Relaxed structures: P63/mmc Mg3BN3(10-12) on P42/nmc HfO2(001)

1 cell of Mg3BN3(10-12) on 5 of HfO2(001), with [1-210] along [100]; the film is strained by +4.1% and +1.2% in the plane and −2.3% along its normal. The learned potential PET-MAD placed the film on the substrate, for up to three pairs of terminations. DFT then relaxed up to 6 Å on each side of the interface, with the rest of the substrate held and the rest of the film rigid, and the same atoms of each slab alone.

The interface (14 B, 35 Hf, 42 Mg, 42 N and 70 O atoms), relaxed in r2SCAN+rVV10:
203
Lattice="3.5642 0 0 0 17.8211 0 0 0 51.84" pbc="T T F"
O 1.755 0.008 6.701
O 1.755 3.572 6.701
O 1.755 7.136 6.701
O 1.755 10.7 6.701
O 1.755 14.265 6.701
Hf 1.76 1.789 7.645
Hf 1.76 5.354 7.645
Hf 1.76 8.918 7.645
Hf 1.76 12.482 7.645
Hf 1.76 16.046 7.645
O 3.543 1.791 8.579
O 3.543 5.355 8.579
O 3.543 8.92 8.579
O 3.543 12.484 8.579
O 3.543 16.048 8.579
O 1.761 0.007 9.31
O 1.761 3.571 9.31
O 1.761 7.135 9.31
O 1.761 10.699 9.31
O 1.761 14.264 9.31
Hf 3.541 0.001 10.283
Hf 3.541 3.565 10.283
Hf 3.541 7.129 10.283
Hf 3.541 10.693 10.283
Hf 3.541 14.258 10.283
O 3.56 1.783 11.282
O 3.56 5.347 11.282
O 3.56 8.911 11.282
O 3.56 12.476 11.282
O 3.56 16.04 11.282
O 1.784 0 11.88
O 1.784 3.565 11.88
O 1.784 7.129 11.88
O 1.784 10.693 11.88
O 1.784 14.257 11.88
Hf 1.782 1.782 12.893
Hf 1.782 5.346 12.893
Hf 1.782 8.911 12.893
Hf 1.782 12.475 12.893
Hf 1.782 16.039 12.893
O 0 1.782 13.931
O 0 5.346 13.931
O 0 8.911 13.931
O 0 12.475 13.931
O 0 16.039 13.931
O 1.782 0 14.431
O 1.782 3.564 14.431
O 1.782 7.128 14.431
O 1.782 10.693 14.431
O 1.782 14.257 14.431
Hf 0 0 15.469
Hf 0 3.564 15.469
Hf 0 7.128 15.469
Hf 0 10.693 15.469
Hf 0 14.257 15.469
O 0 1.782 16.508
O 0 5.346 16.508
O 0 8.911 16.508
O 0 12.475 16.508
O 0 16.039 16.508
O 1.782 0 17.007
O 1.782 3.564 17.007
O 1.782 7.128 17.007
O 1.782 10.693 17.007
O 1.782 14.257 17.007
Hf 1.782 1.782 18.046
Hf 1.782 5.346 18.046
Hf 1.782 8.911 18.046
Hf 1.782 12.475 18.046
Hf 1.782 16.039 18.046
O 0.004 1.704 19.066
O 3.559 5.314 19.064
O 3.56 8.963 19.077
O 0.002 12.542 19.073
O 0.004 16.018 19.079
O 1.763 7.139 19.456
O 1.772 3.512 19.625
O 1.768 10.751 19.654
O 1.792 14.291 19.719
O 1.787 17.752 19.705
Hf 3.535 7.137 20.519
Hf 3.556 3.525 20.674
Hf 0.009 10.723 20.692
Hf 0.03 14.268 20.673
Hf 0.019 17.776 20.681
O 3.414 1.718 21.627
O 3.519 5.366 21.579
O 3.463 8.895 21.627
O 3.429 12.528 21.672
O 3.467 16.015 21.737
O 1.746 7.142 21.902
O 1.724 3.52 22.252
O 1.552 10.734 22.308
O 1.616 17.765 22.491
O 1.519 14.26 22.56
Hf 1.817 5.48 23.09
Hf 1.547 8.766 23.146
Hf 1.893 1.798 23.29
Hf 1.306 12.423 23.365
Hf 1.279 16.025 23.442
O 0.036 4.891 24.078
O 3.314 9.382 24.157
O 0.087 1.688 24.252
O 3.111 12.097 24.302
N 1.477 7.128 24.506
O 3.101 16.122 24.509
Mg 3.211 7.841 25.385
Mg 0.996 5.53 25.763
N 1.295 14.058 25.783
Mg 3.097 10.658 25.881
Mg 3.074 14.977 26.248
B 1.294 12.822 26.3
N 2.803 5.438 26.815
N 1.294 11.568 26.791
B 2.869 4.119 27.021
N 3.042 8.848 27.085
N 2.92 2.817 27.262
Mg 2.944 0.803 27.812
Mg 1.259 9.494 27.83
Mg 2.93 7.08 28.118
Mg 1.138 2.782 28.233
N 2.992 15.57 28.466
N 1.163 0.718 28.717
Mg 1.209 12.068 28.926
B 2.988 14.338 29.026
N 1.149 6.755 29.151
Mg 1.192 16.564 29.278
B 1.164 5.458 29.443
N 2.987 13.108 29.577
N 1.173 4.152 29.755
N 1.203 10.169 29.758
Mg 1.177 8.241 30.563
Mg 2.983 10.539 30.62
Mg 1.178 1.47 30.678
Mg 2.963 3.918 30.805
N 2.96 1.967 31.55
N 2.959 7.898 31.627
N 1.179 16.806 31.618
Mg 2.959 13.223 31.779
B 2.958 6.614 32.03
B 1.176 15.524 32.03
Mg 2.96 0.009 32.28
N 2.962 5.331 32.434
N 1.177 14.243 32.442
N 2.961 11.266 32.51
Mg 2.959 9.315 33.254
Mg 2.96 2.729 33.428
Mg 1.179 11.637 33.415
Mg 1.181 5.049 33.588
N 1.178 3.098 34.333
N 2.962 0.116 34.4
N 1.177 9.03 34.409
Mg 1.177 14.355 34.562
B 1.176 7.746 34.813
B 2.958 16.656 34.813
Mg 1.178 1.14 35.063
N 1.18 6.462 35.216
N 2.959 15.375 35.225
N 1.179 12.398 35.293
Mg 1.177 10.446 36.036
Mg 1.178 3.861 36.211
Mg 2.961 12.768 36.198
Mg 2.963 6.181 36.371
N 2.96 4.23 37.115
N 1.179 1.248 37.183
N 2.959 10.161 37.192
Mg 2.959 15.486 37.344
B 2.958 8.877 37.595
B 1.176 17.788 37.595
Mg 2.96 2.272 37.845
N 2.962 7.594 37.999
N 1.177 16.507 38.007
N 2.961 13.53 38.075
Mg 2.959 11.578 38.819
Mg 2.96 4.992 38.993
Mg 1.179 13.9 38.98
Mg 1.179 7.335 39.134
N 1.177 5.408 39.923
N 2.961 2.454 39.986
N 1.177 11.234 39.953
Mg 1.177 16.654 40.149
B 2.958 1.157 40.339
B 1.176 9.961 40.4
Mg 1.177 3.473 40.651
N 2.96 17.695 40.753
N 1.179 8.697 40.859
N 1.179 14.7 40.885
Mg 1.178 12.606 41.516
Mg 1.176 6.373 41.742
Mg 2.961 14.623 41.714
Mg 2.96 8.569 42.109
N 2.96 12.707 42.534
N 2.957 6.579 42.718
Mg 2.957 0.401 42.769
N 1.175 3.651 42.806
Mg 2.956 4.632 43.125
B 2.959 11.492 43.066
B 1.173 2.342 43.151
N 1.175 1.04 43.367
N 2.958 10.231 43.509
Mg 1.173 9.714 44.502
Mg 2.955 7.247 44.739
N 1.172 7.908 45.167

The strained slab of P63/mmc Mg3BN3(10-12) alone (14 B, 42 Mg and 42 N atoms), relaxed in r2SCAN+rVV10:
98
Lattice="3.5642 0 0 0 17.8211 0 0 0 34.56" pbc="T T F"
N 1.184 7.554 6.969
Mg 2.966 8.232 7.337
Mg 1.185 5.745 7.562
N 2.967 5.205 8.56
N 1.186 14.457 8.754
Mg 2.967 10.855 8.948
B 2.968 3.959 9.045
B 1.185 13.152 8.956
N 1.185 11.837 9.284
Mg 2.968 15.151 9.308
N 2.967 8.921 9.373
N 2.969 2.757 9.617
Mg 2.967 6.898 9.905
Mg 2.969 0.816 10.332
Mg 1.185 9.094 10.324
Mg 1.187 2.847 10.616
N 1.187 0.752 11.229
N 1.185 6.779 11.204
Mg 1.185 11.985 11.43
N 2.969 15.574 11.368
B 1.186 5.519 11.676
B 2.968 14.285 11.754
Mg 1.187 16.611 11.916
N 2.967 12.989 12.11
N 1.188 4.256 12.154
N 1.185 10.048 12.172
Mg 1.185 8.112 12.925
Mg 1.186 1.493 13.141
Mg 2.967 10.451 13.084
Mg 2.971 3.908 13.268
N 2.968 1.957 14.013
N 2.967 7.888 14.09
N 1.187 16.796 14.081
Mg 2.967 13.213 14.242
B 2.966 6.604 14.493
B 1.184 15.514 14.493
Mg 2.968 -0.001 14.743
N 2.97 5.321 14.897
N 1.185 14.233 14.905
N 2.969 11.256 14.973
Mg 2.967 9.305 15.717
Mg 2.968 2.719 15.891
Mg 1.187 11.627 15.878
Mg 1.188 5.039 16.051
N 1.186 3.088 16.796
N 2.969 0.106 16.863
N 1.185 9.02 16.872
Mg 1.185 14.345 17.025
B 1.184 7.736 17.276
B 2.966 16.646 17.276
Mg 1.185 1.13 17.526
N 1.188 6.452 17.679
N 2.967 15.365 17.688
N 1.187 12.388 17.756
Mg 1.185 10.436 18.499
Mg 1.186 3.851 18.674
Mg 2.969 12.758 18.661
Mg 2.971 6.171 18.833
N 1.187 1.238 19.646
N 2.968 4.22 19.578
N 2.967 10.151 19.655
Mg 2.967 15.476 19.807
B 2.966 8.867 20.058
B 1.184 17.778 20.058
Mg 2.968 2.262 20.308
N 2.97 7.584 20.462
N 2.969 13.52 20.538
N 1.185 16.497 20.47
Mg 2.967 11.568 21.282
Mg 1.187 13.89 21.443
Mg 2.968 4.982 21.456
Mg 1.187 7.324 21.597
N 2.969 2.444 22.449
N 1.185 5.398 22.386
N 1.185 11.224 22.416
Mg 1.185 16.644 22.612
B 2.966 1.147 22.802
B 1.184 9.951 22.863
Mg 1.185 3.463 23.114
N 2.968 17.685 23.216
N 1.187 8.687 23.322
N 1.187 14.69 23.348
Mg 1.186 12.596 23.979
Mg 1.184 6.363 24.205
Mg 2.969 14.613 24.177
Mg 2.968 8.559 24.572
N 2.968 12.697 24.997
Mg 2.965 0.391 25.232
N 2.965 6.569 25.181
N 1.183 3.641 25.269
B 2.967 11.482 25.529
B 1.181 2.332 25.614
Mg 2.964 4.622 25.588
N 1.183 1.03 25.83
N 2.965 10.221 25.971
Mg 1.181 9.704 26.965
Mg 2.963 7.237 27.202
N 1.18 7.898 27.63

The interface (14 B, 35 Hf, 42 Mg, 42 N and 70 O atoms), relaxed in r2SCAN+rVV10:
203
Lattice="3.5642 0 0 0 17.8211 0 0 0 51.2" pbc="T T F"
O 1.755 0.008 6.736
O 1.755 3.572 6.736
O 1.755 7.136 6.736
O 1.755 10.7 6.736
O 1.755 14.265 6.736
Hf 1.76 1.789 7.68
Hf 1.76 5.354 7.68
Hf 1.76 8.918 7.68
Hf 1.76 12.482 7.68
Hf 1.76 16.046 7.68
O 3.543 1.791 8.613
O 3.543 5.355 8.613
O 3.543 8.92 8.613
O 3.543 12.484 8.613
O 3.543 16.048 8.613
O 1.761 0.007 9.345
O 1.761 3.571 9.345
O 1.761 7.135 9.345
O 1.761 10.699 9.345
O 1.761 14.264 9.345
Hf 3.541 0.001 10.318
Hf 3.541 3.565 10.318
Hf 3.541 7.129 10.318
Hf 3.541 10.693 10.318
Hf 3.541 14.258 10.318
O 3.56 1.783 11.316
O 3.56 5.347 11.316
O 3.56 8.911 11.316
O 3.56 12.476 11.316
O 3.56 16.04 11.316
O 1.784 0 11.914
O 1.784 3.565 11.914
O 1.784 7.129 11.914
O 1.784 10.693 11.914
O 1.784 14.257 11.914
Hf 1.782 1.782 12.928
Hf 1.782 5.346 12.928
Hf 1.782 8.911 12.928
Hf 1.782 12.475 12.928
Hf 1.782 16.039 12.928
O 0 1.782 13.966
O 0 5.346 13.966
O 0 8.911 13.966
O 0 12.475 13.966
O 0 16.039 13.966
O 1.782 0 14.466
O 1.782 3.564 14.466
O 1.782 7.128 14.466
O 1.782 10.693 14.466
O 1.782 14.257 14.466
Hf 0 0 15.504
Hf 0 3.564 15.504
Hf 0 7.128 15.504
Hf 0 10.693 15.504
Hf 0 14.257 15.504
O 0 1.782 16.542
O 0 5.346 16.542
O 0 8.911 16.542
O 0 12.475 16.542
O 0 16.039 16.542
O 1.782 0 17.042
O 1.782 3.564 17.042
O 1.782 7.128 17.042
O 1.782 10.693 17.042
O 1.782 14.257 17.042
Hf 1.782 1.782 18.08
Hf 1.782 5.346 18.08
Hf 1.782 8.911 18.08
Hf 1.782 12.475 18.08
Hf 1.782 16.039 18.08
O 0.003 1.679 19.09
O 3.561 5.186 19.065
O 3.554 8.8 19.116
O 0.003 12.424 19.121
O 0.002 16.028 19.091
O 1.758 3.421 19.624
O 1.747 7.016 19.612
O 1.747 10.592 19.668
O 1.781 17.73 19.723
O 1.773 14.172 19.767
Hf 3.546 3.432 20.586
Hf 3.533 7.104 20.644
Hf 3.546 10.616 20.722
Hf 0.025 17.637 20.666
Hf 0.014 14.023 20.789
O 3.356 5.232 21.521
O 3.271 1.629 21.612
O 3.352 8.833 21.713
O 3.164 12.319 21.709
O 3.333 15.878 21.675
O 1.576 3.476 22.239
O 1.592 7.002 22.182
O 1.457 10.567 22.362
O 1.355 17.671 22.53
O 1.35 14.059 22.637
Hf 1.927 5.285 23.078
Hf 1.727 1.72 23.177
Hf 1.487 8.792 23.348
Hf 0.962 15.838 23.406
Hf 1.699 12.114 23.688
O 3.459 2.13 24.138
O 0.131 5.239 24.057
O 3.31 7.937 24.145
O 2.769 16.101 24.399
O 3.467 12.509 24.466
N 1.711 10.146 24.984
Mg 0.239 3.889 25.54
Mg 3.249 6.621 25.648
B 1.952 9.291 25.984
N 2.036 4.893 26.217
Mg 2.382 16.379 26.386
B 0.438 0.92 26.874
N 0.32 2.247 26.877
N 2.114 8.297 26.911
N 0.57 17.408 27.021
N 2.263 14.615 27.298
Mg 2.086 3.103 27.399
Mg 2.243 12.761 27.904
Mg 2.007 6.003 28.04
Mg 0.492 15.042 28.093
Mg 0.302 8.339 28.167
N 0.244 6.373 28.942
N 0.448 12.242 28.985
Mg 0.419 17.643 29.238
N 2.084 3.423 29.404
B 0.406 10.963 29.402
B 2.14 2.113 29.678
Mg 0.292 4.452 29.835
N 0.365 9.685 29.834
N 2.193 0.794 29.92
N 0.405 15.711 30.011
Mg 0.382 13.748 30.696
Mg 0.36 7.224 30.847
Mg 2.186 16.099 30.901
Mg 2.153 9.529 31.07
N 2.15 7.578 31.815
N 0.37 4.596 31.883
N 2.149 13.51 31.892
Mg 2.149 1.013 32.044
B 0.366 3.315 32.295
B 2.149 12.225 32.295
Mg 2.15 5.62 32.545
N 0.367 2.034 32.707
N 2.152 10.942 32.699
N 2.151 16.878 32.775
Mg 2.149 14.926 33.518
Mg 2.15 8.34 33.693
Mg 0.369 17.248 33.68
Mg 0.371 10.661 33.853
N 0.368 8.71 34.597
N 2.152 5.728 34.665
N 0.367 14.641 34.674
Mg 0.367 2.145 34.827
B 2.148 4.446 35.077
B 0.366 13.357 35.077
Mg 0.368 6.752 35.327
N 2.149 3.166 35.489
N 0.37 12.074 35.481
N 0.369 0.188 35.558
Mg 0.367 16.058 36.301
Mg 2.151 0.558 36.462
Mg 0.368 9.472 36.476
Mg 2.153 11.792 36.635
N 0.37 6.859 37.447
N 2.15 9.841 37.38
N 2.149 15.773 37.457
Mg 2.149 3.277 37.609
B 0.366 5.578 37.86
B 2.149 14.489 37.86
Mg 2.15 7.883 38.11
N 2.151 1.32 38.34
N 0.367 4.297 38.272
N 2.152 13.205 38.264
Mg 2.149 17.189 39.083
Mg 0.369 1.69 39.245
Mg 2.15 10.604 39.258
Mg 0.37 12.99 39.408
N 0.367 11.017 40.143
N 2.151 8.127 40.25
N 0.367 16.914 40.269
Mg 0.36 4.436 40.362
B 2.145 6.823 40.561
B 0.366 15.622 40.714
N 2.144 5.525 40.896
Mg 0.366 9.13 40.962
N 0.357 2.53 41.115
N 0.374 14.323 41.057
Mg 0.355 0.491 41.906
Mg 0.367 12.05 41.929
Mg 2.14 2.723 42.063
Mg 2.154 14.198 42.44
N 2.148 12.153 42.823
Mg 2.143 5.765 42.934
N 2.13 0.814 43.118
N 0.365 9.137 43.175
N 2.202 15.985 43.246
B 2.153 17.259 43.328
B 0.363 7.834 43.504
Mg 2.146 10.298 43.466
N 0.361 6.515 43.717
N 2.142 3.895 44.006
Mg 0.36 4.589 44.567
Mg 2.137 2.016 44.687

The strained slab of P63/mmc Mg3BN3(10-12) alone (14 B, 42 Mg and 42 N atoms), relaxed in r2SCAN+rVV10:
98
Lattice="3.5642 0 0 0 17.8211 0 0 0 33.6" pbc="T T F"
Mg 0.855 3.48 7.213
Mg 3.308 6.199 7.309
N 1.536 7.13 7.637
N 2.646 4.275 7.743
N 0.787 1.647 8.184
B 1.82 8.324 8.218
B 0.6 0.33 8.366
Mg 2.168 15.663 8.442
N 0.394 16.857 8.683
Mg 2.571 2.477 8.938
N 2.126 13.752 8.993
N 2.046 9.302 9.093
Mg 2.102 11.742 9.51
Mg 1.962 5.671 9.592
Mg 0.345 13.962 9.907
Mg 0.196 8.325 9.984
N 0.193 6.061 10.547
N 0.319 11.816 10.81
N 2.121 2.941 10.918
Mg 0.311 17.062 10.881
B 2.083 1.635 11.273
B 0.301 10.584 11.324
Mg 0.292 4.041 11.476
N 2.079 0.322 11.56
N 0.296 15.149 11.661
N 0.277 9.319 11.78
Mg 0.273 6.808 12.532
Mg 0.28 13.232 12.49
Mg 2.078 15.561 12.596
Mg 2.063 9.045 12.778
N 2.061 7.094 13.523
N 0.28 4.112 13.59
N 2.059 13.026 13.599
Mg 2.059 0.53 13.752
B 0.276 2.831 14.002
B 2.059 11.742 14.003
Mg 2.06 5.137 14.252
N 0.277 1.55 14.414
N 2.063 10.458 14.406
N 2.061 16.394 14.483
Mg 2.059 14.442 15.226
Mg 2.06 7.857 15.401
Mg 0.279 16.764 15.387
Mg 0.281 10.177 15.56
N 0.278 8.226 16.305
N 2.062 5.244 16.373
N 0.277 14.158 16.382
Mg 0.277 1.661 16.534
B 2.058 3.963 16.785
B 0.277 12.873 16.785
Mg 0.278 6.268 17.035
N 2.059 2.682 17.197
N 0.28 11.59 17.189
N 0.279 17.526 17.265
Mg 0.277 15.574 18.009
Mg 2.061 0.075 18.17
Mg 0.278 8.988 18.183
Mg 2.063 11.309 18.343
N 2.061 9.358 19.088
N 0.28 6.375 19.155
N 2.059 15.289 19.164
Mg 2.059 2.793 19.317
B 0.276 5.094 19.567
B 2.059 14.005 19.568
Mg 2.06 7.4 19.817
N 2.061 0.836 20.048
N 0.277 3.813 19.979
N 2.063 12.722 19.971
Mg 2.059 16.706 20.791
Mg 0.279 1.206 20.953
Mg 2.06 10.12 20.966
Mg 0.281 12.506 21.115
N 0.278 10.534 21.851
N 2.061 7.644 21.957
N 0.277 16.43 21.977
Mg 0.27 3.952 22.07
B 2.055 6.339 22.269
B 0.277 15.139 22.421
N 2.054 5.041 22.603
Mg 0.276 8.646 22.67
N 0.267 2.047 22.823
N 0.284 13.839 22.765
Mg 0.266 0.008 23.613
Mg 0.277 11.567 23.637
Mg 2.05 2.24 23.77
Mg 2.064 13.715 24.148
N 2.058 11.669 24.531
Mg 2.053 5.282 24.642
N 2.04 0.33 24.826
N 0.275 8.653 24.883
N 2.112 15.501 24.954
B 2.063 16.776 25.036
B 0.273 7.35 25.212
Mg 2.056 9.814 25.174
N 0.271 6.031 25.425
N 2.052 3.411 25.713
Mg 0.27 4.105 26.275
Mg 2.047 1.532 26.395
